Relaxed structures from a DFT study of these cases:
- trichloro(cyclopentadienyl)hafnium adsorbed on a full inhibitor layer of acetic acid (bound by AcOH → C2H3O2* + ½ H2; 7.6 per nm²) on bare Ru(0001)
- the reaction [C2H3O2]* + HfCpCl3 → Cl* + [C2H3O2]Hf(C5H5)Cl2* (HfCpCl3 = trichloro(cyclopentadienyl)hafnium) at a full inhibitor layer of acetic acid (bound by AcOH → C2H3O2* + ½ H2; 7.6 per nm²) on bare Ru(0001)
- the reaction HfCpCl3 → Hf(C5H5)Cl2* + Cl* (HfCpCl3 = trichloro(cyclopentadienyl)hafnium) at a full inhibitor layer of acetic acid (bound by AcOH → C2H3O2* + ½ H2; 7.6 per nm²) on bare Ru(0001)
- the reaction HfCpCl3 → C5H4Cl3Hf* + H* (by C-H scission; HfCpCl3 = trichloro(cyclopentadienyl)hafnium) at a full inhibitor layer of acetic acid (bound by AcOH → C2H3O2* + ½ H2; 7.6 per nm²) on bare Ru(0001)
- trichloro(cyclopentadienyl)hafnium adsorbed on a full inhibitor layer of acetic acid (bound by AcOH → C2H3O2* + ½ H2; 7.6 per nm²), less one molecule per cell, on bare Ru(0001)
- the reaction [C2H3O2]* + HfCpCl3 → Cl* + [C2H3O2]Hf(C5H5)Cl2* (HfCpCl3 = trichloro(cyclopentadienyl)hafnium) at a full inhibitor layer of acetic acid (bound by AcOH → C2H3O2* + ½ H2; 7.6 per nm²), less one molecule per cell, on bare Ru(0001)
- the reaction HfCpCl3 → C5H4Cl3Hf* + H* (by C-H scission; HfCpCl3 = trichloro(cyclopentadienyl)hafnium) at a full inhibitor layer of acetic acid (bound by AcOH → C2H3O2* + ½ H2; 7.6 per nm²), less one molecule per cell, on bare Ru(0001)
- the reaction HfCpCl3 → Hf(C5H5)Cl2* + Cl* (HfCpCl3 = trichloro(cyclopentadienyl)hafnium) at a full inhibitor layer of acetic acid (bound by AcOH → C2H3O2* + ½ H2; 7.6 per nm²), less one molecule per cell, on bare Ru(0001)

They can include metastable forms and reference structures, such as a clean host or a free molecule. Learned potentials proposed many of the starting structures, and made any amorphous part.

A slab (C27Cl3H38HfO22Ru100), relaxed in r2SCAN+rVV10 with the first 50 atoms held:
191
Lattice="13.485 0 0 -6.7425 11.6784 0 0 0 30" pbc="T T F"
Ru 0 1.557 6
Ru 2.697 1.557 6
Ru 5.394 1.557 6
Ru 8.091 1.557 6
Ru 10.788 1.557 6
Ru -1.349 3.893 6
Ru 1.348 3.893 6
Ru 4.045 3.893 6
Ru 6.742 3.893 6
Ru 9.439 3.893 6
Ru -2.697 6.229 6
Ru 0 6.229 6
Ru 2.697 6.229 6
Ru 5.394 6.229 6
Ru 8.091 6.229 6
Ru -4.046 8.564 6
Ru -1.349 8.564 6
Ru 1.348 8.564 6
Ru 4.045 8.564 6
Ru 6.742 8.564 6
Ru -5.394 10.9 6
Ru -2.697 10.9 6
Ru 0 10.9 6
Ru 2.697 10.9 6
Ru 5.394 10.9 6
Ru 1.348 0.779 8.126
Ru 4.045 0.779 8.126
Ru 6.742 0.779 8.126
Ru 9.439 0.779 8.126
Ru 12.136 0.779 8.126
Ru 0 3.114 8.126
Ru 2.697 3.114 8.126
Ru 5.394 3.114 8.126
Ru 8.091 3.114 8.126
Ru 10.788 3.114 8.126
Ru -1.349 5.45 8.126
Ru 1.348 5.45 8.126
Ru 4.045 5.45 8.126
Ru 6.742 5.45 8.126
Ru 9.439 5.45 8.126
Ru -2.697 7.786 8.126
Ru 0 7.786 8.126
Ru 2.697 7.786 8.126
Ru 5.394 7.786 8.126
Ru 8.091 7.786 8.126
Ru -4.046 10.121 8.126
Ru -1.349 10.121 8.126
Ru 1.348 10.121 8.126
Ru 4.045 10.121 8.126
Ru 6.742 10.121 8.126
Ru 0.004 1.563 10.245
Ru 2.689 6.226 10.248
Ru 5.39 6.226 10.248
Ru 4.048 8.565 10.242
Ru 6.747 8.562 10.245
Ru -5.394 10.897 10.245
Ru 5.396 10.906 10.241
Ru 2.703 1.554 10.256
Ru 5.4 1.553 10.261
Ru 8.091 1.553 10.259
Ru 10.789 1.561 10.261
Ru -1.349 3.892 10.257
Ru 1.352 3.898 10.255
Ru 4.052 3.889 10.251
Ru 6.746 3.896 10.261
Ru 9.439 3.89 10.269
Ru -2.706 6.228 10.253
Ru -0.003 6.231 10.254
Ru 8.087 6.227 10.258
Ru -4.046 8.557 10.25
Ru -1.352 8.566 10.26
Ru 1.351 8.567 10.253
Ru -2.7 10.894 10.262
Ru -0.005 10.896 10.263
Ru 2.699 10.902 10.26
Ru 5.43 7.801 12.245
Ru 1.351 0.742 12.28
Ru 6.774 0.745 12.306
Ru 4.066 0.783 12.303
Ru 9.488 0.79 12.313
Ru 12.143 0.775 12.282
Ru 0.037 3.112 12.294
Ru 2.68 3.121 12.289
Ru 5.394 3.082 12.3
Ru 8.094 3.121 12.299
Ru 10.82 3.141 12.312
Ru -1.372 5.446 12.283
Ru 4.046 5.449 12.276
Ru 1.337 5.483 12.301
Ru 6.688 5.488 12.32
Ru 9.39 5.451 12.319
Ru -2.709 7.791 12.299
Ru 0.024 7.775 12.289
Ru 2.74 7.806 12.287
Ru 8.065 7.796 12.275
Ru -4.099 10.117 12.302
Ru -1.378 10.092 12.313
Ru 1.343 10.132 12.299
Ru 4.077 10.092 12.289
Ru 6.731 10.088 12.252
O 1.336 0.521 14.338
O 12.029 0.735 14.333
O 8.134 3.285 14.339
O -1.452 5.334 14.331
O 4.128 5.462 14.324
O 0.17 7.645 14.342
O 6.942 0.547 14.365
O 9.784 0.817 14.389
O 4.187 0.921 14.377
O 5.315 2.865 14.362
O 0.259 3.085 14.359
O 2.498 3.129 14.35
O 11.018 3.338 14.403
O 9.122 5.308 14.403
O 6.364 5.608 14.426
O 1.296 5.706 14.376
O -2.665 7.938 14.354
O 3.012 7.942 14.37
O 4.2 9.841 14.373
O -1.535 9.882 14.377
O -4.384 10.207 14.389
O 1.299 10.27 14.373
C 10.922 0.789 14.934
C 4.79 1.875 14.941
C 1.381 3.07 14.93
C -1.92 4.339 14.944
C 8.585 4.297 14.941
C 5.218 5.5 14.949
C 0.777 6.71 14.932
C -2.097 8.9 14.941
C 3.662 8.853 14.944
C -4.922 11.206 14.944
C 0.763 11.258 14.944
C 10.99 0.788 16.434
C 4.904 1.844 16.439
C 1.405 2.992 16.429
C 8.48 4.231 16.438
C -1.818 4.406 16.438
C 5.123 5.432 16.447
C 0.87 6.834 16.426
C 3.873 8.74 16.431
C -2.084 8.881 16.441
C -5.018 11.218 16.439
C 0.775 11.292 16.445
H 5.932 2.076 16.716
H 2.159 2.275 16.742
H 7.433 4.091 16.699
H -0.77 4.528 16.706
H 1.146 7.859 16.675
H 4.929 8.917 16.651
H 0.824 0.067 16.751
H 2.591 0.069 16.84
H 7.866 0.591 16.779
H 4.628 0.866 16.829
H 11.889 1.311 16.755
H 0.434 2.697 16.818
H 9.027 3.354 16.785
H 1.68 3.97 16.829
H 5.468 4.45 16.766
H -2.352 5.291 16.785
H 4.088 5.556 16.76
H 1.602 6.139 16.832
H 3.566 7.762 16.789
H -2.537 7.965 16.812
H -1.054 8.955 16.789
H -2.634 9.745 16.819
H -5.008 10.206 16.828
H 1.408 10.505 16.847
H -0.245 11.152 16.805
H 4.318 11.432 16.774
H 10.102 1.244 16.866
H 4.25 2.605 16.867
H 11.266 3.519 16.918
H 8.868 5.128 16.91
H 5.768 6.187 16.894
H -0.109 6.637 16.866
H 3.29 9.508 16.94
Cl 7.91 7.726 16.951
H 5.27 7.555 18.785
H 6.476 5.177 19.08
Hf 8.373 7.653 19.229
Cl -3.194 6.321 19.408
C 5.943 7.283 19.583
C 6.579 6.026 19.741
Cl -4.366 9.807 19.754
C 6.38 8.127 20.629
H 6.105 9.161 20.77
C 7.394 6.09 20.896
H 8.025 5.299 21.269
C 7.281 7.39 21.44
H 7.807 7.768 22.304

A slab (C27Cl3H38HfO22Ru100), relaxed in r2SCAN+rVV10 with the first 50 atoms held:
191
Lattice="13.485 0 0 -6.7425 11.6784 0 0 0 30" pbc="T T F"
Ru 0 1.557 6
Ru 2.697 1.557 6
Ru 5.394 1.557 6
Ru 8.091 1.557 6
Ru 10.788 1.557 6
Ru -1.349 3.893 6
Ru 1.348 3.893 6
Ru 4.045 3.893 6
Ru 6.742 3.893 6
Ru 9.439 3.893 6
Ru -2.697 6.229 6
Ru 0 6.229 6
Ru 2.697 6.229 6
Ru 5.394 6.229 6
Ru 8.091 6.229 6
Ru -4.046 8.564 6
Ru -1.349 8.564 6
Ru 1.348 8.564 6
Ru 4.045 8.564 6
Ru 6.742 8.564 6
Ru -5.394 10.9 6
Ru -2.697 10.9 6
Ru 0 10.9 6
Ru 2.697 10.9 6
Ru 5.394 10.9 6
Ru 1.348 0.779 8.126
Ru 4.045 0.779 8.126
Ru 6.742 0.779 8.126
Ru 9.439 0.779 8.126
Ru 12.136 0.779 8.126
Ru 0 3.114 8.126
Ru 2.697 3.114 8.126
Ru 5.394 3.114 8.126
Ru 8.091 3.114 8.126
Ru 10.788 3.114 8.126
Ru -1.349 5.45 8.126
Ru 1.348 5.45 8.126
Ru 4.045 5.45 8.126
Ru 6.742 5.45 8.126
Ru 9.439 5.45 8.126
Ru -2.697 7.786 8.126
Ru 0 7.786 8.126
Ru 2.697 7.786 8.126
Ru 5.394 7.786 8.126
Ru 8.091 7.786 8.126
Ru -4.046 10.121 8.126
Ru -1.349 10.121 8.126
Ru 1.348 10.121 8.126
Ru 4.045 10.121 8.126
Ru 6.742 10.121 8.126
Ru 2.688 6.226 10.247
Ru 5.389 6.226 10.249
Ru -4.051 8.557 10.244
Ru 4.05 8.568 10.244
Ru 6.742 8.56 10.243
Ru -2.695 10.899 10.244
Ru 0.009 1.56 10.255
Ru 2.702 1.556 10.252
Ru 5.398 1.552 10.258
Ru 8.089 1.555 10.257
Ru 10.79 1.563 10.26
Ru -1.349 3.89 10.259
Ru 1.349 3.898 10.257
Ru 4.052 3.891 10.25
Ru 6.747 3.895 10.258
Ru 9.44 3.891 10.269
Ru -2.705 6.228 10.254
Ru -0.004 6.232 10.254
Ru 8.091 6.226 10.255
Ru -1.351 8.564 10.256
Ru 1.35 8.567 10.253
Ru -5.398 10.898 10.251
Ru -0.002 10.896 10.262
Ru 2.7 10.904 10.259
Ru 5.402 10.902 10.252
Ru 5.417 7.791 12.245
Ru -4.056 10.105 12.245
Ru 1.36 0.731 12.293
Ru 6.77 0.748 12.303
Ru 4.057 0.779 12.298
Ru 9.479 0.794 12.306
Ru 12.132 0.785 12.286
Ru 0.036 3.11 12.301
Ru 2.677 3.12 12.285
Ru 5.39 3.082 12.299
Ru 8.091 3.124 12.298
Ru 10.818 3.143 12.313
Ru -1.371 5.444 12.281
Ru 1.333 5.487 12.302
Ru 4.042 5.451 12.277
Ru 6.688 5.486 12.309
Ru 9.389 5.454 12.32
Ru -2.719 7.796 12.298
Ru 0.018 7.779 12.289
Ru 2.738 7.806 12.286
Ru 8.083 7.792 12.267
Ru -1.384 10.098 12.304
Ru 1.344 10.134 12.298
Ru 4.065 10.099 12.285
Ru 6.77 10.103 12.301
O 11.989 0.776 14.343
O 2.501 3.134 14.341
O 8.121 3.295 14.338
O -1.459 5.346 14.33
O 4.132 5.467 14.33
O 0.144 7.651 14.344
O 1.359 0.437 14.364
O 6.923 0.554 14.359
O 9.746 0.838 14.382
O 4.169 0.92 14.359
O 5.3 2.864 14.364
O 0.262 3.07 14.379
O 11.007 3.353 14.408
O 9.112 5.316 14.407
O 1.281 5.717 14.377
O 6.367 5.652 14.409
O 3.001 7.945 14.373
O -2.728 7.982 14.371
O -1.594 9.922 14.378
O 4.125 9.883 14.357
O 6.987 10.164 14.386
O 1.269 10.271 14.375
C 10.877 0.823 14.937
C 4.752 1.878 14.933
C 1.392 3.075 14.936
C 8.563 4.309 14.942
C -1.941 4.36 14.947
C 5.225 5.543 14.944
C 0.751 6.714 14.934
C 3.615 8.888 14.937
C 0.729 11.26 14.943
C -2.136 8.935 14.951
C -5.97 11.163 14.953
C 10.933 0.844 16.437
C 4.808 1.854 16.434
C 1.452 3.001 16.434
C 8.428 4.254 16.438
C -1.869 4.451 16.442
C 5.148 5.513 16.444
C 0.828 6.827 16.43
C 3.828 8.812 16.425
C 0.714 11.291 16.443
C -2.093 8.917 16.451
C -5.995 11.218 16.452
H 4.9 8.909 16.615
H 2.048 2.135 16.717
H 7.378 4.095 16.675
H -0.826 4.559 16.733
H 1.125 7.843 16.689
H 0.386 0.516 16.767
H 7.858 0.566 16.785
H 4.436 0.906 16.819
H 11.739 1.502 16.756
H 5.839 2.012 16.752
H 4.198 2.667 16.827
H 8.98 3.388 16.805
H 1.952 3.894 16.814
H 5.359 4.496 16.774
H -2.395 5.352 16.76
H 4.144 5.776 16.769
H 1.533 6.109 16.841
Cl 8.024 7.845 16.826
H 3.452 7.877 16.829
H -2.471 7.971 16.829
H -1.067 9.069 16.78
H -2.698 9.738 16.844
H -4.98 11.096 16.836
H -0.319 11.223 16.783
H 4.424 11.518 16.792
H 9.986 1.168 16.861
H 0.46 2.917 16.868
H 11.185 3.584 16.931
H 8.791 5.16 16.911
H 5.895 6.18 16.869
H -0.162 6.656 16.856
H 3.324 9.648 16.911
H 6.858 10.432 16.856
H 1.287 10.466 16.859
H 5.358 7.739 18.59
H 6.547 5.397 19.134
Hf 8.448 7.87 19.108
Cl -3.179 6.469 19.384
C 6.009 7.541 19.428
Cl -4.22 10.018 19.568
C 6.635 6.303 19.717
C 6.421 8.476 20.402
H 6.147 9.52 20.439
C 7.417 6.472 20.884
H 8.033 5.717 21.346
C 7.294 7.815 21.303
H 7.801 8.271 22.14

A slab (C27Cl3H38HfO22Ru100), relaxed in r2SCAN+rVV10 with the first 50 atoms held:
191
Lattice="13.485 0 0 -6.7425 11.6784 0 0 0 30" pbc="T T F"
Ru 0 1.557 6
Ru 2.697 1.557 6
Ru 5.394 1.557 6
Ru 8.091 1.557 6
Ru 10.788 1.557 6
Ru -1.349 3.893 6
Ru 1.348 3.893 6
Ru 4.045 3.893 6
Ru 6.742 3.893 6
Ru 9.439 3.893 6
Ru -2.697 6.229 6
Ru 0 6.229 6
Ru 2.697 6.229 6
Ru 5.394 6.229 6
Ru 8.091 6.229 6
Ru -4.046 8.564 6
Ru -1.349 8.564 6
Ru 1.348 8.564 6
Ru 4.045 8.564 6
Ru 6.742 8.564 6
Ru -5.394 10.9 6
Ru -2.697 10.9 6
Ru 0 10.9 6
Ru 2.697 10.9 6
Ru 5.394 10.9 6
Ru 1.348 0.779 8.126
Ru 4.045 0.779 8.126
Ru 6.742 0.779 8.126
Ru 9.439 0.779 8.126
Ru 12.136 0.779 8.126
Ru 0 3.114 8.126
Ru 2.697 3.114 8.126
Ru 5.394 3.114 8.126
Ru 8.091 3.114 8.126
Ru 10.788 3.114 8.126
Ru -1.349 5.45 8.126
Ru 1.348 5.45 8.126
Ru 4.045 5.45 8.126
Ru 6.742 5.45 8.126
Ru 9.439 5.45 8.126
Ru -2.697 7.786 8.126
Ru 0 7.786 8.126
Ru 2.697 7.786 8.126
Ru 5.394 7.786 8.126
Ru 8.091 7.786 8.126
Ru -4.046 10.121 8.126
Ru -1.349 10.121 8.126
Ru 1.348 10.121 8.126
Ru 4.045 10.121 8.126
Ru 6.742 10.121 8.126
Ru 8.09 1.547 10.243
Ru 0.003 1.561 10.24
Ru 10.79 1.555 10.25
Ru -1.348 3.892 10.249
Ru 6.737 3.89 10.24
Ru 5.384 6.217 10.246
Ru -4.033 8.564 10.244
Ru 1.348 8.564 10.249
Ru 4.037 8.571 10.236
Ru 6.76 8.565 10.234
Ru -5.393 10.9 10.25
Ru -0.009 10.897 10.248
Ru 5.391 10.898 10.243
Ru 2.701 1.563 10.262
Ru 5.394 1.565 10.26
Ru 1.354 3.898 10.26
Ru 4.05 3.898 10.278
Ru 9.438 3.888 10.254
Ru -2.706 6.229 10.262
Ru 0.002 6.226 10.257
Ru 2.7 6.221 10.27
Ru 8.098 6.226 10.255
Ru -1.352 8.559 10.255
Ru -2.701 10.904 10.254
Ru 2.695 10.901 10.257
Ru 5.427 7.837 12.227
Ru 1.345 0.747 12.281
Ru 6.76 0.746 12.281
Ru 4.064 0.795 12.3
Ru 9.482 0.788 12.302
Ru 12.137 0.758 12.272
Ru 0.025 3.106 12.277
Ru 2.667 3.125 12.318
Ru 8.116 3.077 12.281
Ru 10.819 3.123 12.289
Ru -1.374 5.433 12.287
Ru 9.414 5.394 12.328
Ru 1.336 5.475 12.314
Ru 6.735 5.596 12.331
Ru -2.697 7.8 12.31
Ru 0.019 7.769 12.288
Ru 2.71 7.808 12.283
Ru 8.112 7.789 12.305
Ru -4.083 10.135 12.295
Ru -1.378 10.097 12.285
Ru 1.316 10.14 12.291
Ru 4.033 10.096 12.298
Ru 6.732 10.112 12.259
Ru 5.356 3.088 12.352
Ru 4.051 5.452 12.35
H 6.652 4.092 13.145
C 6.883 6.891 13.971
O 1.323 0.504 14.346
O 6.89 0.605 14.32
O 12.03 0.659 14.318
O 0.188 3.047 14.315
O 8.188 2.979 14.313
O -1.516 5.29 14.344
O 0.098 7.607 14.339
O -1.491 9.942 14.327
O 9.79 0.811 14.383
O 4.158 0.894 14.375
O 5.247 2.853 14.424
O 2.422 3.083 14.416
O 11.039 3.255 14.362
O 9.128 5.002 14.433
O 1.213 5.664 14.396
H 4.758 7.432 14.374
C 5.784 7.767 14.379
O -2.589 7.987 14.379
O 2.754 7.978 14.351
O 3.869 9.914 14.383
O -4.242 10.286 14.369
O 1.205 10.318 14.37
O 4.145 5.391 14.523
C 8.014 7.37 14.722
H 9 6.954 14.774
C 10.926 0.753 14.926
C 1.28 2.993 14.939
C 8.569 3.995 14.946
C -1.999 4.287 14.935
C 0.606 6.624 14.944
C -2.045 8.983 14.931
C 3.237 8.983 14.947
C -4.815 11.251 14.944
C 0.722 11.342 14.927
C 4.742 1.838 14.974
C 6.249 8.683 15.37
C 7.589 8.403 15.606
C 4.468 5.41 15.703
H 5.667 9.452 15.849
O 5.658 5.762 16.137
H 2.569 4.766 16.333
H 8.253 8.945 16.256
C 11.032 0.803 16.423
C 1.139 2.812 16.424
C 8.269 3.943 16.411
C -2.075 4.37 16.43
C 0.432 6.62 16.435
C 3.103 8.981 16.438
C -2.021 9.053 16.426
C -4.825 11.301 16.445
C 0.814 11.464 16.418
C 4.831 1.757 16.47
H 7.183 3.964 16.514
H 0.426 2.009 16.601
H -0.634 6.658 16.65
H 7.388 0.817 16.713
H 11.733 1.593 16.688
H -2.557 5.308 16.704
H 2.047 9.062 16.683
H -2.242 10.071 16.741
H 2.369 0.554 16.77
H 4.91 0.72 16.787
H 5.675 2.336 16.837
H 8.603 2.991 16.824
H 10.858 3.536 16.848
C 3.497 5.078 16.785
H 3.469 8.036 16.837
H -1.012 8.817 16.764
H 1.789 11.136 16.76
H -5.858 11.287 16.799
H 4.712 11.544 16.788
H 10.071 0.986 16.896
H 3.925 2.178 16.904
H 2.083 2.593 16.907
H 0.736 3.721 16.865
H -1.074 4.379 16.851
H 0.867 5.741 16.896
H 0.892 7.506 16.866
H -2.721 8.351 16.87
H 3.646 9.795 16.905
H -4.277 10.475 16.885
H 0.058 10.829 16.884
H 8.73 4.754 16.967
H 3.918 4.315 17.44
H 3.34 5.959 17.413
Hf 6.786 6.806 17.416
Cl 9.053 6.955 18.134
Cl 5.757 8.537 18.605
Cl 6.287 5.163 19.068

A slab (C27Cl3H38HfO22Ru100), relaxed in r2SCAN+rVV10 with the first 50 atoms held:
191
Lattice="13.485 0 0 -6.7425 11.6784 0 0 0 30" pbc="T T F"
Ru 0 1.557 6
Ru 2.697 1.557 6
Ru 5.394 1.557 6
Ru 8.091 1.557 6
Ru 10.788 1.557 6
Ru -1.349 3.893 6
Ru 1.348 3.893 6
Ru 4.045 3.893 6
Ru 6.742 3.893 6
Ru 9.439 3.893 6
Ru -2.697 6.229 6
Ru 0 6.229 6
Ru 2.697 6.229 6
Ru 5.394 6.229 6
Ru 8.091 6.229 6
Ru -4.046 8.564 6
Ru -1.349 8.564 6
Ru 1.348 8.564 6
Ru 4.045 8.564 6
Ru 6.742 8.564 6
Ru -5.394 10.9 6
Ru -2.697 10.9 6
Ru 0 10.9 6
Ru 2.697 10.9 6
Ru 5.394 10.9 6
Ru 1.348 0.779 8.126
Ru 4.045 0.779 8.126
Ru 6.742 0.779 8.126
Ru 9.439 0.779 8.126
Ru 12.136 0.779 8.126
Ru 0 3.114 8.126
Ru 2.697 3.114 8.126
Ru 5.394 3.114 8.126
Ru 8.091 3.114 8.126
Ru 10.788 3.114 8.126
Ru -1.349 5.45 8.126
Ru 1.348 5.45 8.126
Ru 4.045 5.45 8.126
Ru 6.742 5.45 8.126
Ru 9.439 5.45 8.126
Ru -2.697 7.786 8.126
Ru 0 7.786 8.126
Ru 2.697 7.786 8.126
Ru 5.394 7.786 8.126
Ru 8.091 7.786 8.126
Ru -4.046 10.121 8.126
Ru -1.349 10.121 8.126
Ru 1.348 10.121 8.126
Ru 4.045 10.121 8.126
Ru 6.742 10.121 8.126
Ru 8.093 1.55 10.244
Ru 0.001 1.563 10.244
Ru 6.745 3.882 10.228
Ru 2.694 6.231 10.231
Ru 8.092 6.229 10.239
Ru 2.703 1.559 10.256
Ru 5.392 1.562 10.252
Ru 10.792 1.554 10.253
Ru -1.345 3.894 10.254
Ru 1.35 3.894 10.251
Ru 4.052 3.899 10.255
Ru 9.436 3.887 10.254
Ru -2.705 6.231 10.257
Ru -0.002 6.231 10.252
Ru 5.393 6.226 10.264
Ru -4.042 8.561 10.256
Ru -1.352 8.563 10.258
Ru 1.347 8.565 10.251
Ru 4.051 8.569 10.257
Ru 6.744 8.56 10.252
Ru -5.395 10.894 10.252
Ru -2.702 10.903 10.262
Ru -0.008 10.898 10.251
Ru 2.7 10.897 10.264
Ru 5.392 10.897 10.252
Ru 1.347 0.748 12.275
Ru 4.068 0.807 12.308
Ru 6.764 0.759 12.278
Ru 9.483 0.791 12.302
Ru 12.137 0.764 12.284
Ru 0.037 3.11 12.292
Ru 2.677 3.13 12.298
Ru 5.388 3.103 12.325
Ru 8.097 3.109 12.275
Ru 10.822 3.131 12.289
Ru -1.369 5.439 12.29
Ru 9.411 5.407 12.307
Ru 1.353 5.48 12.287
Ru 4.011 5.454 12.279
Ru -2.696 7.798 12.304
Ru 0.019 7.766 12.295
Ru 2.722 7.799 12.278
Ru 5.407 7.796 12.325
Ru 8.083 7.805 12.312
Ru -4.083 10.138 12.306
Ru -1.375 10.1 12.296
Ru 1.318 10.144 12.297
Ru 4.045 10.09 12.321
Ru 6.726 10.111 12.27
Ru 6.739 5.517 12.354
H 5.423 4.799 13.268
C 6.824 6.742 14.006
O 1.353 0.56 14.326
O 6.915 0.629 14.311
O 12.003 0.694 14.33
O 0.256 3.086 14.343
O 8.098 3.179 14.317
O 1.299 5.674 14.344
O 2.771 7.968 14.327
O -1.476 9.913 14.346
O 9.762 0.85 14.365
O 4.195 0.944 14.389
O 5.331 2.876 14.38
O 2.494 3.162 14.365
O 11.026 3.276 14.352
O 9.181 5.136 14.387
O -1.481 5.288 14.353
O 0.129 7.584 14.351
O -2.581 7.961 14.362
O 3.868 9.911 14.412
O -4.206 10.343 14.384
O 1.211 10.333 14.38
H 8.956 7.164 14.643
C 5.62 7.328 14.557
C 7.936 7.492 14.56
H 4.706 6.761 14.691
C 10.894 0.809 14.926
C 1.369 3.106 14.937
C 8.505 4.207 14.915
C -1.995 4.296 14.934
C 0.721 6.633 14.932
C -1.983 8.917 14.932
C 3.243 8.957 14.95
C -4.766 11.328 14.938
C 0.74 11.366 14.926
C 4.794 1.897 14.96
C 6.021 8.372 15.473
C 7.397 8.459 15.471
H 5.38 9.071 15.982
H 7.992 9.194 15.989
C 8.084 4.339 16.344
H 7.029 4.626 16.317
C 10.954 0.889 16.419
C 1.333 3.088 16.433
C -2.079 4.342 16.431
C 0.718 6.607 16.428
C -1.867 8.879 16.423
C 3.083 8.896 16.44
C -4.756 11.445 16.43
C 0.823 11.527 16.415
C 4.892 1.915 16.455
H 7.735 0.9 16.636
H 2.541 0.661 16.701
H 11.815 1.489 16.71
H 5.909 2.189 16.729
H 2.021 8.934 16.664
H -0.88 9.232 16.712
H 10.038 1.308 16.828
H 0.551 2.411 16.773
H 4.233 2.698 16.831
H 2.292 2.805 16.85
H 8.158 3.375 16.848
H 10.653 3.65 16.795
H 1.12 4.096 16.787
H -2.314 5.356 16.752
H -0.068 5.927 16.753
H 1.676 6.246 16.798
H 0.492 7.587 16.833
H -2.036 7.873 16.795
H 3.451 7.931 16.798
H 1.616 10.926 16.842
H -5.778 11.568 16.785
H 4.364 11.567 16.823
H 4.631 0.954 16.892
H -1.118 4.051 16.855
H 8.652 5.1 16.87
H -2.608 9.547 16.862
H -4.303 10.583 16.913
H -0.131 11.238 16.859
H 3.593 9.708 16.95
O 3.66 5.257 17.382
O 5.627 6.272 17.599
C 4.744 5.306 17.906
Hf 6.75 7.787 18.068
Cl 9.053 7.396 18.164
Cl 6.11 10.052 18.328
H 6.203 3.923 18.625
C 5.245 4.341 18.938
H 4.519 3.55 19.102
H 5.426 4.886 19.866
Cl 6.367 7.395 20.362
